Relaxed structures from a DFT study of W on Mo's site beside an adatom of H in free-standing monolayer 2H-MoSe2

They can include metastable forms and reference structures, such as a clean host or a free molecule. Learned potentials proposed many of the starting structures, and made any amorphous part.

A slab (HMo80Se162W, charge -1), relaxed in r2SCAN+rVV10:
244
Lattice="29.733 0 0 -14.8665 25.7495 0 0 0 19" pbc="T T F"
Se 19.812 1.899 7.246
Se 23.101 1.891 7.215
Se 18.166 4.765 7.25
Se 21.472 4.769 7.239
Se 24.779 4.798 7.215
Se 19.823 7.634 7.25
Se 23.127 7.642 7.246
Se -0.019 1.905 7.315
Se 3.304 1.904 7.28
Se 6.606 1.904 7.275
Se 9.909 1.905 7.269
Se 13.212 1.904 7.264
Se 16.514 1.902 7.258
Se 26.449 1.896 7.292
Se -1.653 4.738 7.305
Se 1.643 4.759 7.287
Se 4.95 4.765 7.28
Se 8.255 4.766 7.272
Se 11.56 4.767 7.266
Se 14.863 4.766 7.259
Se -3.297 7.627 7.267
Se -0.007 7.613 7.287
Se 3.296 7.624 7.281
Se 6.602 7.628 7.275
Se 9.907 7.629 7.269
Se 13.212 7.629 7.263
Se 16.517 7.63 7.257
Se -4.951 10.496 7.263
Se -1.651 10.489 7.275
Se 1.647 10.485 7.28
Se 4.951 10.489 7.277
Se 8.255 10.491 7.273
Se 11.56 10.492 7.268
Se 14.865 10.493 7.263
Se 18.171 10.494 7.259
Se 21.476 10.497 7.258
Se -6.604 13.356 7.265
Se -3.301 13.353 7.271
Se 0 13.35 7.276
Se 3.301 13.35 7.278
Se 6.605 13.353 7.276
Se 9.908 13.355 7.273
Se 13.213 13.355 7.269
Se 16.518 13.355 7.265
Se 19.824 13.356 7.263
Se -8.257 16.215 7.268
Se -4.953 16.215 7.269
Se -1.65 16.213 7.273
Se 1.652 16.213 7.276
Se 4.955 16.215 7.278
Se 8.258 16.218 7.277
Se 11.562 16.218 7.275
Se 14.866 16.217 7.272
Se 18.172 16.216 7.269
Se -9.909 19.076 7.272
Se -6.606 19.074 7.27
Se -3.302 19.073 7.271
Se 0.001 19.072 7.273
Se 3.305 19.074 7.276
Se 6.61 19.08 7.28
Se 9.912 19.083 7.281
Se 13.214 19.08 7.279
Se 16.52 19.076 7.275
Se -11.564 21.937 7.279
Se -8.259 21.935 7.273
Se -4.955 21.933 7.27
Se -1.652 21.932 7.27
Se 1.652 21.932 7.271
Se 4.958 21.935 7.275
Se 8.27 21.949 7.287
Se 11.566 21.946 7.287
Se 14.87 21.936 7.28
Se -13.221 24.799 7.291
Se -9.914 24.795 7.279
Se -6.608 24.793 7.272
Se -3.305 24.793 7.268
Se -0.002 24.791 7.265
Se 3.302 24.789 7.263
Se 6.613 24.792 7.268
Se 9.937 24.812 7.305
Se 13.207 24.813 7.315
Mo 24.748 2.879 8.811
Mo 3.31 0 8.943
Mo 9.912 -0.003 8.926
Mo 13.214 -0.002 8.922
Mo 19.818 0 8.915
Mo 23.12 0.016 8.921
Mo 1.668 2.856 8.943
Mo 4.959 2.856 8.936
Mo 8.261 2.858 8.928
Mo 11.563 2.859 8.923
Mo 14.865 2.859 8.917
Mo 18.168 2.858 8.909
Mo 21.468 2.857 8.89
Mo -0.001 5.711 8.95
Mo 3.3 5.718 8.939
Mo 6.607 5.72 8.931
Mo 9.91 5.721 8.925
Mo 13.214 5.721 8.919
Mo 16.518 5.72 8.911
Mo 19.82 5.723 8.9
Mo 23.127 5.729 8.89
Mo 26.412 5.719 8.921
Mo -4.957 8.587 8.915
Mo -1.657 8.585 8.933
Mo 1.647 8.579 8.938
Mo 4.952 8.581 8.934
Mo 8.257 8.582 8.929
Mo 11.562 8.583 8.923
Mo 14.867 8.583 8.917
Mo 18.171 8.584 8.911
Mo 21.475 8.586 8.908
Mo -6.606 11.448 8.919
Mo -3.304 11.447 8.927
Mo -0.003 11.444 8.934
Mo 3.3 11.443 8.934
Mo 6.605 11.444 8.932
Mo 9.91 11.445 8.928
Mo 13.215 11.445 8.923
Mo 16.519 11.445 8.919
Mo 19.823 11.446 8.917
Mo -8.257 14.307 8.922
Mo -4.955 14.308 8.925
Mo -1.652 14.307 8.931
Mo 1.65 14.306 8.934
Mo 4.954 14.306 8.934
Mo 8.258 14.307 8.932
Mo 11.562 14.307 8.929
Mo 14.868 14.306 8.925
Mo 18.172 14.306 8.922
Mo -9.908 17.166 8.926
Mo -6.605 17.167 8.926
Mo -3.303 17.167 8.928
Mo -0.001 17.167 8.931
Mo 3.302 17.167 8.934
Mo 6.606 17.17 8.934
Mo 9.911 17.17 8.934
Mo 13.216 17.168 8.931
Mo 16.521 17.166 8.928
Mo -11.559 20.026 8.932
Mo -8.256 20.026 8.929
Mo -4.954 20.027 8.928
Mo -1.652 20.027 8.929
Mo 1.65 20.027 8.931
Mo 4.954 20.03 8.934
Mo 8.26 20.034 8.938
Mo 11.565 20.033 8.939
Mo 14.872 20.026 8.936
Mo -13.212 22.883 8.943
Mo -9.907 22.886 8.934
Mo -6.605 22.886 8.929
Mo -3.303 22.887 8.926
Mo -0.002 22.887 8.926
Mo 3.301 22.888 8.927
Mo 6.603 22.892 8.934
Mo 9.92 22.894 8.95
Mo 13.227 22.877 8.943
Mo -8.256 25.746 8.932
Mo 1.649 25.747 8.919
Mo 26.447 0.036 9.004
Mo 28.059 2.827 9.004
W -14.856 25.744 8.966
Se 23.155 1.937 10.546
Se 24.766 4.728 10.546
Se 21.479 4.765 10.544
Se 0.024 1.899 10.626
Se 3.317 1.904 10.603
Se 6.614 1.904 10.589
Se 9.915 1.906 10.582
Se 13.218 1.907 10.577
Se 16.522 1.908 10.571
Se 19.83 1.913 10.564
Se -1.672 4.781 10.606
Se 1.654 4.762 10.603
Se 4.957 4.766 10.59
Se 8.262 4.767 10.585
Se 11.566 4.767 10.579
Se 14.871 4.767 10.572
Se 18.176 4.768 10.563
Se -3.319 7.623 10.579
Se -0.009 7.628 10.595
Se 3.3 7.627 10.593
Se 6.607 7.628 10.588
Se 9.913 7.628 10.582
Se 13.218 7.628 10.576
Se 16.523 7.627 10.569
Se 19.826 7.625 10.563
Se 23.125 7.62 10.564
Se -4.96 10.488 10.577
Se -1.659 10.491 10.59
Se 1.647 10.489 10.592
Se 4.953 10.489 10.589
Se 8.259 10.49 10.585
Se 11.565 10.49 10.581
Se 14.87 10.488 10.576
Se 18.173 10.487 10.572
Se 21.475 10.487 10.571
Se 16.521 13.349 10.578
Se 19.824 13.349 10.577
Se -6.608 13.35 10.579
Se -3.307 13.352 10.585
Se -0.003 13.352 10.59
Se 3.301 13.351 10.59
Se 6.606 13.352 10.589
Se 9.912 13.352 10.585
Se 13.217 13.351 10.582
Se -8.257 16.211 10.582
Se -4.956 16.212 10.584
Se -1.653 16.213 10.587
Se 1.65 16.214 10.59
Se 4.955 16.215 10.59
Se 8.259 16.215 10.589
Se 11.564 16.214 10.588
Se 14.869 16.211 10.584
Se 18.174 16.21 10.582
Se -9.907 19.071 10.586
Se -6.605 19.072 10.585
Se -3.303 19.073 10.585
Se -0.001 19.075 10.587
Se 3.302 19.076 10.59
Se 6.607 19.079 10.592
Se 9.911 19.078 10.593
Se 13.218 19.073 10.59
Se 16.524 19.07 10.589
Se -11.556 21.93 10.593
Se -8.254 21.932 10.588
Se -4.953 21.933 10.585
Se -1.652 21.935 10.584
Se 1.65 21.937 10.585
Se 4.951 21.94 10.59
Se 8.256 21.943 10.595
Se 11.57 21.936 10.604
Se 14.876 21.924 10.603
Se -13.2 24.787 10.61
Se -9.903 24.792 10.593
Se -6.603 24.793 10.586
Se -3.301 24.795 10.582
Se 0.001 24.797 10.579
Se 3.304 24.801 10.577
Se 6.606 24.812 10.579
Se 9.89 24.807 10.607
Se 13.234 24.779 10.626
Se 26.547 1.839 10.823
H 27.646 1.204 11.785
